Relaxed point defects in SiGeZn2Li2Ag2O8 (P21)

Each is one defect in a periodic cell, named by the atoms that it adds and removes. Nearby atoms may have rearranged, and its site needn't be the most stable one. Unless it was free, the lattice is the bulk crystal's, which may come from another functional.

One Ge vacancy (Ag16Ge7Li16O64Si8Zn16, charge -3, atomic moments summing to 0.9 μB), loosely relaxed in r2SCAN:
127
Lattice="6.8159 0 10.4476 6.8824 0 -10.4431 6.8492 10.6944 0.0023" pbc="T T T"
O 12.506 8.888 -10.02
O 8.766 1.651 -8.293
Li 12.115 9.121 -8.091
O 10.154 4.071 -7.912
Ag 6.691 1.105 -7.625
Li 8.43 3.525 -7.564
Ag 10.722 6.028 -7.584
O 11.884 7.608 -7.115
O 13.812 9.552 -7.018
O 10.228 1.211 -5.843
O 8.055 3.563 -5.678
Ag 10.396 9.396 -5.514
Li 8.639 6.962 -5.414
Si 13.788 9.743 -5.386
O 13.723 5.877 -5.251
Zn 12.154 7.113 -5.262
O 6.9 0.664 -5.096
Li 5.119 1.73 -4.979
Zn 8.554 1.818 -5.035
Si 6.773 4.268 -4.995
O 15.107 9.003 -4.77
O 12.523 9.009 -4.656
O 10.4 6.702 -4.495
O 6.767 4 -3.366
O 13.67 3.987 -3.386
O 4.798 1.838 -3.061
O 8.831 1.849 -3.069
O 11.649 1.821 -3.082
Ag 7.051 6.292 -2.761
Ag 13.605 6.284 -2.75
Ge 10.346 6.377 -2.764
Zn 8.602 8.977 -2.806
Li 12.064 9.012 -2.767
Zn 15.374 9.043 -2.823
O 17.125 9.976 -2.658
O 10.292 9.973 -2.637
Ag 6.809 1.029 -2.461
Ge 3.388 1.03 -2.376
Ge 10.236 1.033 -2.375
Zn 5.103 3.684 -2.357
Li 8.508 3.651 -2.401
Zn 11.988 3.663 -2.438
O 10.297 4.644 -2.42
O 15.55 7.21 -2.297
O 8.943 7.191 -2.035
O 11.722 7.225 -2.014
O 13.739 9.444 -1.78
O 3.348 1.269 -0.612
O 10.209 1.252 -0.608
O 12.314 3.552 -0.474
O 17.19 6.548 -0.517
O 8.121 3.548 -0.437
O 14.922 3.543 -0.445
O 5.512 3.567 -0.44
Li 15.347 7.04 -0.331
Zn 5.331 7.057 -0.325
Ag 17.187 9.449 -0.167
Si 6.924 9.668 -0.194
O 13.65 5.894 -0.056
Li 8.582 7.077 -0.137
Zn 12.069 7.055 -0.078
Ag 10.37 9.602 -0.053
Si 13.762 9.644 -0.15
O 6.906 5.905 -0.024
O 6.877 0.567 0.124
O 13.688 0.587 0.088
Zn 1.627 1.745 0.211
Zn 8.478 1.71 0.195
Li 11.962 1.72 0.212
Li 5.094 1.755 0.226
Si 6.812 4.282 0.229
Ag 10.215 4.277 0.16
Si 13.62 4.274 0.211
Ag 3.329 4.563 0.393
O 8.219 8.946 0.502
O 12.468 8.903 0.534
O 15.068 8.884 0.474
O 10.325 6.681 0.735
O 13.576 4.024 1.836
O 6.792 4.036 1.86
O 4.786 1.677 2.118
O 8.77 1.864 2.148
O 11.566 1.887 2.103
Zn 15.492 8.823 2.427
O 17.105 10.009 2.447
Ge 10.259 6.391 2.496
Li 12.098 8.928 2.488
Zn 8.512 8.956 2.467
Ag 6.596 6.274 2.574
Ag 13.758 6.314 2.608
O 10.263 9.878 2.59
O 10.223 4.623 2.687
Ge 3.349 0.949 2.84
Ag 6.784 0.975 2.779
Ge 10.185 1.041 2.815
Zn 5.089 3.527 2.863
Li 8.464 3.645 2.858
Zn 11.945 3.682 2.857
O 8.781 7.118 3.141
O 11.683 7.138 3.234
O 15.7 7.102 3.18
O 13.823 9.396 3.4
O 10.202 1.211 4.588
O 5.516 3.51 4.758
O 8.131 3.546 4.784
O 12.246 3.577 4.794
Si 13.791 9.627 5.025
Ag 10.369 9.509 5.115
O 13.605 5.896 5.219
Li 8.562 7.057 5.165
O 6.893 0.551 5.315
Zn 11.973 7.015 5.252
Zn 8.488 1.707 5.412
Li 5.068 1.755 5.434
Si 6.791 4.248 5.426
Ag 10.153 4.402 5.466
O 12.473 8.916 5.668
O 15.086 8.897 5.713
O 10.265 6.659 6.067
O 8.8 1.837 7.361
Li 12.102 9.033 7.578
O 10.235 4.631 7.915
Ag 6.772 1.065 7.998
Ge 10.287 6.442 7.96
Li 8.503 3.657 8.09
O 11.901 7.254 8.102
O 13.794 9.455 8.626

One interstitial O atom (Ag16Ge8Li16O65Si8Zn16, charge -2), loosely relaxed in r2SCAN:
129
Lattice="6.8159 0 10.4476 6.8824 0 -10.4431 6.8492 10.6944 0.0023" pbc="T T T"
O 12.448 8.929 -9.992
O 9.227 2.288 -8.65
Ge 10.347 6.389 -8.025
Li 12.067 8.99 -8.038
Ag 6.647 1.129 -7.791
Li 8.495 3.688 -7.634
O 10.31 4.68 -7.605
O 11.758 7.202 -7.363
O 8.483 0.459 -7.051
O 13.582 9.198 -6.938
O 10.456 1.502 -5.874
O 8.062 3.504 -5.723
Li 8.602 7.049 -5.441
Zn 12.097 7.047 -5.427
Si 13.673 9.598 -5.366
Zn 8.465 1.529 -5.287
O 13.768 5.97 -5.301
Ag 10.412 9.602 -5.335
Ag 10.2 4.075 -5.069
Si 6.799 4.281 -5.059
O 6.694 0.494 -4.997
Li 5.145 1.717 -5.039
O 15.064 8.953 -4.742
O 10.349 6.585 -4.609
O 12.429 8.805 -4.619
O 6.771 4.065 -3.426
O 13.687 4.101 -3.414
O 8.83 1.833 -3.262
O 4.788 1.875 -3.135
O 11.695 1.854 -3.114
Ag 6.93 6.341 -2.751
Ge 10.325 6.369 -2.846
Ag 13.788 6.423 -2.775
Zn 8.581 9.003 -2.794
Li 12.057 8.974 -2.76
Zn 15.425 9.03 -2.836
O 10.28 9.989 -2.708
O 17.155 10.001 -2.708
Ag 6.817 0.988 -2.559
O 10.276 4.614 -2.556
Ge 10.229 1.074 -2.501
Li 8.467 3.606 -2.477
Zn 12.027 3.683 -2.46
Ge 3.387 1.053 -2.445
Zn 5.135 3.668 -2.406
O 8.926 7.178 -2.12
O 11.737 7.155 -2.122
O 15.792 7.221 -2.106
O 13.782 9.383 -1.832
O 3.343 1.302 -0.694
O 10.17 1.337 -0.729
O 14.884 3.585 -0.55
O 5.481 3.615 -0.475
O 8.08 3.601 -0.488
O 12.282 3.646 -0.499
Zn 5.198 7.071 -0.162
Zn 12.071 7.09 -0.182
Li 15.443 7.067 -0.206
Li 8.571 7.163 -0.178
Ag 17.203 9.646 -0.175
Si 6.891 9.661 -0.18
Si 13.777 9.652 -0.217
O 6.84 5.968 -0.113
O 13.692 5.963 -0.102
O 6.869 0.582 0.018
O 13.655 0.604 0.001
Ag 10.344 9.703 0.007
Zn 1.564 1.727 0.145
Zn 8.448 1.749 0.117
Li 11.924 1.786 0.109
Ag 10.16 4.335 0.09
Si 13.624 4.339 0.146
Li 5.11 1.712 0.242
Si 6.784 4.352 0.188
Ag 3.349 4.033 0.357
O 12.496 8.902 0.454
O 15.101 8.955 0.458
O 17.18 6.565 0.644
O 10.333 6.699 0.634
O 8.178 8.995 0.563
O 13.6 4.107 1.778
O 6.774 4.161 1.818
O 11.583 1.917 2.032
O 4.872 1.822 2.141
O 8.793 1.887 2.073
Ag 13.77 6.389 2.444
Ag 6.964 6.492 2.448
Ge 10.306 6.5 2.406
Li 12.118 9.049 2.397
Zn 15.414 9.029 2.405
O 10.497 10.051 2.409
O 17.115 10.021 2.498
Zn 8.543 9.289 2.588
Ag 6.793 1.03 2.743
O 10.245 4.731 2.665
Ge 3.29 1.103 2.807
Ge 10.205 1.077 2.77
Zn 5.117 3.618 2.806
Li 8.458 3.708 2.784
Zn 11.954 3.741 2.771
O 11.77 7.22 3.095
O 15.749 7.221 3.094
O 8.936 7.348 3.113
O 13.796 9.428 3.411
O 10.199 1.298 4.534
O 5.528 3.643 4.743
O 8.126 3.6 4.737
O 12.278 3.604 4.716
Zn 12.078 7.095 5.044
Li 8.571 7.165 5.003
Si 13.767 9.658 5.037
Ag 10.325 9.789 5.048
O 13.674 5.91 5.126
O 6.897 0.578 5.326
Ag 10.195 4.288 5.345
Li 5.226 1.78 5.396
Zn 8.476 1.751 5.357
Si 6.827 4.353 5.402
O 12.444 8.937 5.677
O 15.066 8.911 5.703
O 10.337 6.683 5.86
O 8.794 1.865 7.295
Ge 10.31 6.415 7.623
Li 12.055 9.001 7.614
O 10.253 4.661 7.879
Ag 6.804 1.001 7.956
Li 8.482 3.669 8.03
O 11.73 7.206 8.326
O 13.752 9.372 8.644

One interstitial O atom (Ag16Ge8Li16O65Si8Zn16, charge -1, atomic moments summing to 0.9 μB), loosely relaxed in r2SCAN:
129
Lattice="6.8159 0 10.4476 6.8824 0 -10.4431 6.8492 10.6944 0.0023" pbc="T T T"
O 12.458 8.924 -9.989
O 8.884 1.999 -8.447
Ge 10.335 6.378 -8.059
Li 12.02 8.951 -8.057
O 10.272 4.635 -7.777
Ag 6.899 0.976 -7.681
Li 8.495 3.677 -7.648
O 11.761 7.143 -7.36
O 13.541 9.317 -7.005
O 8.681 0.172 -6.708
O 10.481 1.593 -5.892
O 8.075 3.515 -5.72
Li 8.583 7.062 -5.444
Zn 12.084 7.054 -5.416
Si 13.656 9.637 -5.395
O 13.768 5.996 -5.291
Ag 10.351 9.582 -5.326
Zn 8.498 1.597 -5.181
O 6.675 0.547 -5.05
Ag 10.212 4.122 -5.116
Si 6.803 4.293 -5.056
Li 5.113 1.741 -5.025
O 15.007 8.936 -4.753
O 12.394 8.849 -4.674
O 10.337 6.579 -4.612
O 6.788 4.069 -3.425
O 13.676 4.112 -3.418
O 8.835 1.837 -3.208
O 4.781 1.884 -3.123
O 11.693 1.863 -3.106
Ag 6.927 6.354 -2.757
Ge 10.321 6.376 -2.844
Ag 13.783 6.447 -2.781
Zn 8.557 9.015 -2.803
Li 12.053 8.994 -2.784
Zn 15.414 9.035 -2.849
O 10.257 10.006 -2.655
O 17.144 10.009 -2.741
Ag 6.796 0.999 -2.561
Ge 10.247 1.073 -2.465
Li 8.476 3.62 -2.453
O 10.279 4.623 -2.547
Ge 3.373 1.076 -2.434
Zn 5.148 3.685 -2.419
Zn 12.025 3.693 -2.448
O 8.92 7.193 -2.132
O 11.733 7.176 -2.138
O 15.793 7.232 -2.116
O 13.781 9.42 -1.843
O 10.2 1.311 -0.693
O 3.345 1.355 -0.682
O 5.486 3.62 -0.484
O 8.091 3.581 -0.481
O 12.31 3.614 -0.49
O 14.917 3.598 -0.521
Zn 5.223 7.073 -0.177
Li 8.58 7.145 -0.191
Zn 12.069 7.088 -0.196
Li 15.432 7.082 -0.221
Ag 17.206 9.617 -0.171
Si 6.895 9.67 -0.166
Si 13.778 9.664 -0.221
O 6.852 5.957 -0.099
O 13.687 5.955 -0.101
Ag 10.363 9.699 -0.054
O 6.872 0.59 0.043
O 13.672 0.603 0.076
Zn 1.597 1.745 0.12
Zn 8.474 1.737 0.148
Ag 10.182 4.302 0.091
Li 5.112 1.736 0.19
Li 11.97 1.747 0.183
Ag 3.338 4.157 0.189
Si 6.796 4.338 0.186
Si 13.629 4.336 0.162
O 12.496 8.901 0.434
O 15.099 8.957 0.445
O 8.193 8.984 0.55
O 17.182 6.632 0.623
O 10.337 6.68 0.63
O 6.783 4.12 1.814
O 13.61 4.095 1.789
O 11.712 1.809 2.147
O 4.741 1.893 2.05
O 8.842 1.861 2.098
O 10.501 10.047 2.325
Ag 13.768 6.385 2.448
Ge 10.322 6.462 2.398
Li 12.128 9.026 2.365
Zn 15.406 9.023 2.393
Ag 6.959 6.448 2.459
Zn 8.572 9.178 2.532
O 17.116 9.987 2.528
Ag 6.719 1.085 2.678
O 10.27 4.695 2.656
Ge 10.245 1.042 2.805
Ge 3.314 1.062 2.83
Zn 5.119 3.64 2.8
Li 8.48 3.682 2.79
Zn 11.969 3.685 2.773
O 11.765 7.218 3.091
O 15.752 7.209 3.091
O 8.938 7.298 3.111
O 13.787 9.47 3.379
O 10.194 1.285 4.567
O 8.123 3.621 4.741
O 12.291 3.602 4.723
O 5.522 3.685 4.725
Zn 12.082 7.108 5.04
Li 8.564 7.154 5.014
Si 13.734 9.7 5.003
Ag 10.295 9.808 5.038
O 13.674 5.921 5.127
O 6.876 0.62 5.284
Ag 10.203 4.309 5.329
Li 5.245 1.82 5.421
Zn 8.471 1.768 5.357
Si 6.827 4.378 5.401
O 12.382 8.995 5.621
O 15.004 8.929 5.7
O 10.34 6.704 5.855
O 8.777 1.878 7.305
Ge 10.316 6.431 7.617
Li 12.049 9.025 7.605
O 10.26 4.676 7.877
Ag 6.796 1.02 7.974
Li 8.473 3.69 8.019
O 11.738 7.223 8.315
O 13.744 9.417 8.651

One interstitial Ag atom (Ag17Ge8Li16O64Si8Zn16, charge +1), loosely relaxed in r2SCAN:
129
Lattice="6.8159 0 10.4476 6.8824 0 -10.4431 6.8492 10.6944 0.0023" pbc="T T T"
O 12.571 8.871 -9.91
O 8.827 1.839 -8.317
Ge 10.411 6.439 -8
Li 12.156 8.926 -7.952
O 10.323 4.668 -7.902
Ag 6.8 1.052 -7.679
Li 8.475 3.637 -7.656
O 11.843 7.15 -7.269
O 13.8 9.423 -7.07
O 10.213 1.25 -5.863
O 8.1 3.547 -5.701
Li 8.597 7.069 -5.404
Si 13.769 9.659 -5.449
Zn 12.118 7.041 -5.318
Ag 10.366 9.552 -5.274
O 6.856 0.576 -5.157
O 13.73 5.905 -5.245
Zn 8.479 1.7 -5.061
Ag 10.189 4.203 -5.125
Li 5.137 1.714 -4.995
Si 6.807 4.292 -5.021
O 12.495 8.903 -4.754
O 15.104 8.942 -4.817
O 10.351 6.585 -4.601
O 13.587 4.03 -3.371
O 6.795 4.061 -3.393
O 11.59 1.717 -3.107
O 4.763 1.847 -3.098
O 8.779 1.765 -3.109
Zn 15.29 9.025 -2.908
Ge 10.298 6.345 -2.836
Ag 6.846 6.384 -2.763
Zn 8.565 8.981 -2.78
Li 12.043 9.002 -2.819
Ag 13.738 6.382 -2.743
O 10.267 9.976 -2.629
Ag 6.746 1.025 -2.461
O 10.257 4.593 -2.547
O 17.039 9.874 -2.463
Ge 3.36 1.042 -2.386
Ge 10.171 0.959 -2.373
Li 8.472 3.595 -2.401
Zn 11.931 3.559 -2.442
Zn 5.148 3.654 -2.409
O 11.693 7.205 -2.159
O 15.773 7.228 -2.17
O 8.881 7.14 -2.14
O 13.729 9.391 -1.822
Li 16.629 8.305 -0.815
O 3.36 1.296 -0.62
O 10.132 1.338 -0.627
O 12.218 3.369 -0.492
O 8.058 3.507 -0.476
O 14.844 3.505 -0.475
O 5.445 3.621 -0.456
O 13.326 5.733 -0.226
Li 8.588 7.052 -0.214
Zn 11.932 7.12 -0.214
Si 6.965 9.63 -0.173
Si 13.797 9.655 -0.201
O 6.914 5.897 -0.067
Zn 5.379 7.04 -0.141
Ag 10.454 9.614 -0.082
O 13.717 0.548 0.108
O 6.791 0.576 0.063
Ag 3.292 4.162 0.135
Ag 10.156 4.213 0.123
Zn 1.62 1.691 0.183
Li 5.112 1.728 0.206
Zn 8.396 1.699 0.231
Si 13.48 4.15 0.163
Si 6.792 4.282 0.201
Ag 15.273 6.437 0.165
Li 11.986 1.695 0.258
O 15.227 9.106 0.4
Ag 17.622 10.168 0.351
O 12.572 8.835 0.517
O 8.295 8.924 0.458
O 10.278 6.593 0.655
O 17.313 6.91 0.71
O 6.783 4.038 1.826
O 13.542 4.011 1.799
O 4.758 1.853 2.112
O 8.756 1.778 2.177
O 11.58 1.796 2.161
Ge 10.309 6.348 2.418
Li 12.089 8.937 2.422
Zn 8.57 8.984 2.414
Zn 15.385 8.988 2.377
Ag 6.968 6.288 2.545
O 10.288 9.969 2.523
Ag 13.814 6.258 2.569
O 10.222 4.596 2.695
O 17.113 9.95 2.678
Ge 3.361 1.026 2.812
Ag 6.705 0.969 2.764
Li 8.447 3.601 2.848
Zn 11.927 3.624 2.84
Zn 5.135 3.653 2.813
Ge 10.178 1.024 2.914
O 11.762 7.115 3.08
O 8.933 7.189 3.144
O 15.79 7.202 3.141
O 13.764 9.367 3.416
O 10.17 1.291 4.665
O 8.048 3.53 4.79
O 5.437 3.587 4.759
O 12.303 3.577 4.773
Li 8.575 7.047 5.029
Zn 12.07 7.045 5.033
Si 13.738 9.624 5.042
O 13.689 5.912 5.15
Ag 10.367 9.575 5.107
O 6.815 0.548 5.3
Li 5.09 1.684 5.427
Zn 8.41 1.691 5.44
Ag 10.154 4.186 5.36
Si 6.754 4.282 5.45
O 12.429 8.881 5.704
O 15.042 8.911 5.725
O 10.348 6.59 5.855
O 8.743 1.823 7.382
Ge 10.298 6.366 7.613
Li 12.037 8.994 7.653
Ag 6.727 1 8.004
O 10.227 4.63 7.955
Li 8.4 3.624 8.05
O 11.644 7.22 8.404
O 13.733 9.378 8.653

One interstitial Zn atom (Ag16Ge8Li16O64Si8Zn17, charge +2), relaxed in r2SCAN:
129
Lattice="6.8159 0 10.4476 6.8824 0 -10.4431 6.8492 10.6944 0.0023" pbc="T T T"
O 12.415 8.88 -10.008
O 8.801 1.828 -8.32
Ge 10.341 6.365 -8.01
Li 12.109 8.938 -7.973
O 10.293 4.608 -7.83
Ag 6.787 1.023 -7.68
Li 8.48 3.619 -7.616
O 11.768 7.148 -7.34
O 13.754 9.394 -7.055
O 10.202 1.255 -5.868
O 8.094 3.561 -5.676
Zn 12.073 7.047 -5.375
Li 8.577 7.062 -5.402
Si 13.743 9.642 -5.435
O 13.703 5.924 -5.266
Ag 10.356 9.592 -5.225
O 6.85 0.56 -5.147
Zn 8.464 1.702 -5.07
Ag 10.198 4.192 -5.096
Li 5.146 1.717 -4.974
Si 6.797 4.299 -4.999
O 15.074 8.917 -4.79
O 12.469 8.885 -4.74
O 10.339 6.604 -4.588
O 6.781 4.057 -3.373
O 13.625 4.07 -3.371
O 4.781 1.803 -3.067
O 8.782 1.77 -3.115
O 11.62 1.775 -3.112
Zn 15.284 9.052 -2.892
Ge 10.306 6.34 -2.824
Ag 13.775 6.43 -2.845
Zn 8.552 8.967 -2.78
Li 12.028 8.96 -2.796
Ag 6.858 6.363 -2.725
O 10.256 4.587 -2.552
O 10.262 9.946 -2.618
Ag 6.774 0.984 -2.46
O 17.06 9.913 -2.519
Ge 3.363 1.011 -2.368
Ge 10.202 1.005 -2.399
Zn 5.147 3.613 -2.395
Li 8.474 3.598 -2.401
Zn 11.968 3.617 -2.434
O 8.899 7.144 -2.115
O 11.735 7.135 -2.127
O 15.823 7.245 -2.026
O 13.729 9.34 -1.791
Li 17.206 8.476 -1.241
O 10.191 1.4 -0.656
O 3.341 1.255 -0.603
O 5.471 3.546 -0.451
O 8.081 3.514 -0.462
O 12.318 3.614 -0.48
O 14.936 3.539 -0.447
Li 8.575 7.045 -0.201
Zn 12.013 7.064 -0.193
Si 6.872 9.625 -0.194
Si 13.762 9.611 -0.172
O 6.866 5.872 -0.088
O 13.708 5.92 -0.107
Zn 5.317 6.983 -0.076
Zn 15.338 6.962 -0.077
Ag 10.351 9.556 -0.078
O 6.885 0.524 0.106
O 13.655 0.549 0.097
Ag 10.163 4.251 0.112
Zn 1.591 1.667 0.178
Li 5.126 1.67 0.214
Zn 8.442 1.717 0.232
Li 12.009 1.824 0.221
Ag 3.353 4.088 0.192
Si 6.791 4.255 0.205
Si 13.637 4.281 0.196
O 15.138 8.896 0.449
Ag 17.434 10.24 0.419
O 12.502 8.841 0.52
O 8.163 8.886 0.479
O 10.324 6.622 0.654
O 17.16 6.696 0.652
O 6.777 4.039 1.834
O 13.607 4.083 1.822
O 4.749 1.828 2.11
O 8.774 1.806 2.181
O 11.592 1.826 2.151
Ge 10.302 6.368 2.418
Zn 8.526 8.983 2.417
Li 12.047 8.969 2.431
Ag 6.916 6.298 2.527
Zn 15.389 9.005 2.474
O 10.242 9.96 2.52
Ag 13.728 6.311 2.59
O 10.254 4.613 2.684
O 17.097 9.978 2.692
Ge 3.339 1.02 2.806
Ag 6.727 1.029 2.792
Zn 5.136 3.622 2.825
Li 8.46 3.633 2.843
Zn 11.972 3.652 2.83
Ge 10.194 1.067 2.931
O 8.891 7.171 3.116
O 11.714 7.168 3.128
O 15.733 7.164 3.103
O 13.743 9.393 3.409
O 10.182 1.306 4.68
O 5.452 3.582 4.767
O 8.066 3.558 4.788
O 12.301 3.582 4.776
Li 8.543 7.048 5.005
Si 13.728 9.643 5.036
Zn 12.042 7.053 5.067
Ag 10.329 9.568 5.076
O 13.658 5.924 5.192
O 6.823 0.566 5.302
Ag 10.172 4.209 5.337
Li 5.09 1.697 5.415
Zn 8.418 1.716 5.449
Si 6.763 4.297 5.443
O 12.414 8.903 5.684
O 15.027 8.916 5.716
O 10.298 6.634 5.907
O 8.764 1.821 7.389
Ge 10.309 6.341 7.647
Li 12.134 9.009 7.559
Ag 6.744 1.021 7.994
O 10.24 4.619 7.977
Li 8.429 3.614 8.06
O 11.63 7.258 8.425
O 13.711 9.392 8.628

One interstitial Si atom (Ag16Ge8Li16O64Si9Zn16, charge +4), loosely relaxed in r2SCAN:
129
Lattice="6.8159 0 10.4476 6.8824 0 -10.4431 6.8492 10.6944 0.0023" pbc="T T T"
O 12.476 8.887 -9.935
O 8.883 1.858 -8.334
Ge 10.342 6.293 -8.204
Li 12.071 9.053 -8.024
Ag 6.839 1.043 -7.662
O 10.287 4.617 -7.741
Li 8.467 3.613 -7.528
O 11.545 7.267 -7.418
O 13.743 9.414 -7.028
O 10.2 1.29 -5.828
O 8.065 3.611 -5.64
Zn 11.991 7.09 -5.435
Si 13.701 9.669 -5.405
O 13.617 5.991 -5.288
Ag 10.276 9.661 -5.279
O 6.831 0.595 -5.14
Li 8.423 7.064 -5.065
Zn 8.443 1.74 -5.044
Li 5.117 1.765 -5.036
Ag 10.193 4.167 -5.042
Si 6.751 4.345 -4.991
O 12.371 8.927 -4.801
O 14.993 8.932 -4.694
O 10.269 6.653 -4.605
O 6.725 4.116 -3.365
O 13.672 4.2 -3.346
O 4.763 1.889 -3.118
O 8.796 1.867 -3.097
O 11.677 1.914 -3.088
Li 12.014 9.002 -2.888
Ge 10.32 6.377 -2.843
Ag 13.873 6.52 -2.806
Zn 15.395 9.15 -2.807
Ag 7.022 6.32 -2.659
Zn 8.564 9.036 -2.73
O 10.273 4.633 -2.558
O 10.293 9.979 -2.598
O 17.104 10.044 -2.572
Ag 6.762 1.062 -2.533
Ge 3.382 1.048 -2.413
Ge 10.246 1.134 -2.408
Zn 5.1 3.679 -2.376
Li 8.464 3.668 -2.397
Zn 12.027 3.739 -2.386
O 11.78 7.154 -2.163
O 8.974 7.22 -2.059
O 13.691 9.384 -1.893
O 15.875 7.29 -1.672
Li 16.247 4.918 -0.779
O 3.389 1.327 -0.64
O 10.284 1.453 -0.649
O 5.51 3.542 -0.456
O 8.113 3.591 -0.455
O 12.469 4.003 -0.475
O 15.066 3.518 -0.437
Zn 5.362 7.13 -0.272
Zn 11.624 7.392 -0.289
Si 13.733 9.617 -0.287
Si 6.891 9.662 -0.152
Li 8.523 7.075 -0.149
Ag 17.364 9.885 -0.076
O 6.835 5.919 -0.045
O 14.435 5.975 -0.037
Ag 10.275 9.742 -0.011
O 7.018 0.488 0.092
O 13.656 0.585 0.124
Ag 10.224 4.273 0.124
Si 15.564 7.174 0.096
Zn 1.591 1.614 0.161
Li 5.327 1.567 0.197
Zn 8.531 1.778 0.169
Li 12.036 1.841 0.209
Si 6.805 4.297 0.216
Si 13.859 4.391 0.244
O 15.093 8.765 0.262
O 17.136 6.482 0.36
O 8.198 8.942 0.514
O 12.492 8.914 0.494
Ag 3.612 3.443 0.711
O 10.229 6.647 0.714
O 6.784 4.077 1.848
O 13.734 4.187 1.851
O 15.596 7.168 2.002
O 8.818 1.914 2.112
O 11.67 1.902 2.108
O 4.828 1.771 2.171
O 17.088 10.056 2.409
Ag 6.79 6.373 2.516
Ge 10.239 6.402 2.481
Zn 8.511 8.988 2.468
Li 12.039 8.991 2.456
Zn 15.426 9.145 2.512
O 10.245 9.956 2.55
O 10.278 4.647 2.704
Ag 6.881 1.021 2.785
Ge 10.241 1.12 2.793
Li 8.493 3.7 2.839
Zn 12.023 3.722 2.787
Ag 13.566 6.338 2.756
Ge 3.371 1.006 2.862
Zn 5.265 3.568 2.931
O 8.799 7.163 3.155
O 11.609 7.253 3.213
O 13.782 9.304 3.429
O 10.189 1.277 4.561
O 5.463 3.6 4.838
O 8.081 3.641 4.808
O 12.272 3.634 4.754
Li 8.439 7.107 5.036
Ag 10.248 9.598 5.141
Si 13.718 9.657 5.051
O 6.842 0.593 5.229
O 13.589 5.982 5.2
Zn 11.934 7.131 5.16
Ag 10.191 4.343 5.317
Li 5.113 1.72 5.449
Zn 8.452 1.76 5.36
Si 6.769 4.373 5.463
O 12.387 8.973 5.704
O 15.011 8.938 5.761
O 10.143 6.764 6.004
O 8.757 1.789 7.322
Li 12.045 9.081 7.633
Ge 10.308 6.489 7.73
Ag 6.735 0.97 7.925
Li 8.369 3.523 7.936
O 10.194 4.745 8.049
O 11.776 7.266 8.279
O 13.718 9.418 8.672

One interstitial Ge atom (Ag16Ge9Li16O64Si8Zn16, charge +4), loosely relaxed in r2SCAN:
129
Lattice="6.8159 0 10.4476 6.8824 0 -10.4431 6.8492 10.6944 0.0023" pbc="T T T"
O 8.787 1.809 -8.349
Ge 10.275 6.287 -7.951
Li 12.082 8.944 -7.999
O 10.289 4.545 -7.858
Ag 6.792 1.001 -7.672
Li 8.478 3.577 -7.606
O 11.715 7.131 -7.433
O 13.718 9.366 -7.046
O 10.197 1.232 -5.894
O 8.09 3.559 -5.68
Li 8.524 7.027 -5.373
Zn 12.043 7.044 -5.432
Si 13.716 9.625 -5.427
O 13.679 5.932 -5.306
Ag 10.326 9.596 -5.197
O 6.843 0.543 -5.141
Zn 8.459 1.689 -5.097
Ag 10.205 4.136 -5.091
Li 5.156 1.7 -4.974
Si 6.786 4.281 -5.001
O 12.431 8.864 -4.754
O 15.043 8.899 -4.759
O 10.319 6.593 -4.622
O 6.779 4.022 -3.378
O 13.663 4.121 -3.379
O 8.795 1.737 -3.137
O 4.805 1.754 -3.061
O 11.662 1.828 -3.143
Ag 13.773 6.506 -2.959
Ge 10.293 6.319 -2.861
Zn 15.349 9.188 -2.896
Li 12.007 8.941 -2.835
Zn 8.541 8.954 -2.803
Ag 6.921 6.303 -2.729
O 10.256 4.571 -2.575
O 10.257 9.913 -2.599
Ag 6.801 0.953 -2.482
Zn 12.007 3.669 -2.451
O 17.118 9.95 -2.51
Ge 3.368 0.985 -2.378
Ge 10.256 1.055 -2.429
Zn 5.162 3.562 -2.395
Li 8.479 3.572 -2.418
O 11.744 7.094 -2.153
O 8.921 7.146 -2.112
O 15.877 7.235 -1.893
O 13.754 9.228 -1.808
Li 17.658 8.692 -1.234
O 10.262 1.485 -0.694
O 3.341 1.229 -0.609
O 5.506 3.456 -0.46
O 8.107 3.49 -0.47
O 14.994 3.49 -0.464
O 12.382 3.798 -0.497
Zn 11.766 7.227 -0.26
Li 8.517 7.014 -0.205
Ge 15.441 7.025 -0.16
Si 13.73 9.544 -0.209
Si 6.795 9.611 -0.233
O 6.849 5.813 -0.103
O 14.017 5.969 -0.085
Zn 5.366 6.953 -0.085
Ag 10.193 9.581 -0.067
O 7.008 0.425 0.098
O 13.596 0.528 0.082
Ag 10.174 4.265 0.094
Zn 1.567 1.592 0.159
Li 5.152 1.591 0.207
Zn 8.495 1.719 0.235
Li 12.041 1.908 0.201
Ag 3.419 3.892 0.232
Si 6.802 4.195 0.203
Si 13.756 4.283 0.199
O 19.08 8.876 0.299
O 15.081 8.681 0.441
O 8.024 8.822 0.493
O 12.457 8.851 0.509
Ag 17.32 10.376 0.465
O 17.004 6.633 0.633
O 10.239 6.619 0.675
O 6.786 4.001 1.831
O 13.665 4.123 1.814
O 4.747 1.786 2.087
O 11.612 1.841 2.144
O 8.79 1.809 2.185
Ge 10.256 6.365 2.442
Zn 8.478 8.959 2.418
Li 12.013 8.985 2.431
Ag 6.896 6.243 2.527
O 10.197 9.939 2.466
Zn 15.446 9.004 2.643
O 10.268 4.61 2.682
Ag 13.597 6.288 2.659
O 17.113 9.981 2.664
Ge 3.322 0.997 2.782
Ag 6.745 1.057 2.791
Zn 5.16 3.563 2.833
Li 8.476 3.634 2.839
Zn 12 3.669 2.812
Ge 10.217 1.087 2.935
O 15.661 7.109 3.083
O 8.84 7.156 3.134
O 11.644 7.207 3.146
O 13.738 9.394 3.373
O 10.192 1.278 4.685
O 5.461 3.576 4.767
O 8.083 3.569 4.782
O 12.295 3.568 4.763
Li 8.514 7.048 5.014
Ag 10.281 9.553 5.028
Si 13.712 9.645 5.004
Zn 12 7.047 5.075
O 13.616 5.915 5.215
O 6.825 0.565 5.275
Ag 10.189 4.206 5.316
Li 5.101 1.687 5.39
Zn 8.418 1.719 5.433
Si 6.773 4.305 5.428
O 12.383 8.91 5.616
O 15 8.896 5.689
O 10.248 6.67 5.965
O 8.784 1.806 7.368
Li 12.204 9.004 7.448
Ge 10.369 6.304 7.673
Ag 6.765 1.032 7.969
Li 8.453 3.593 8.033
O 10.259 4.602 8.032
O 11.677 7.237 8.421
O 13.692 9.392 8.59
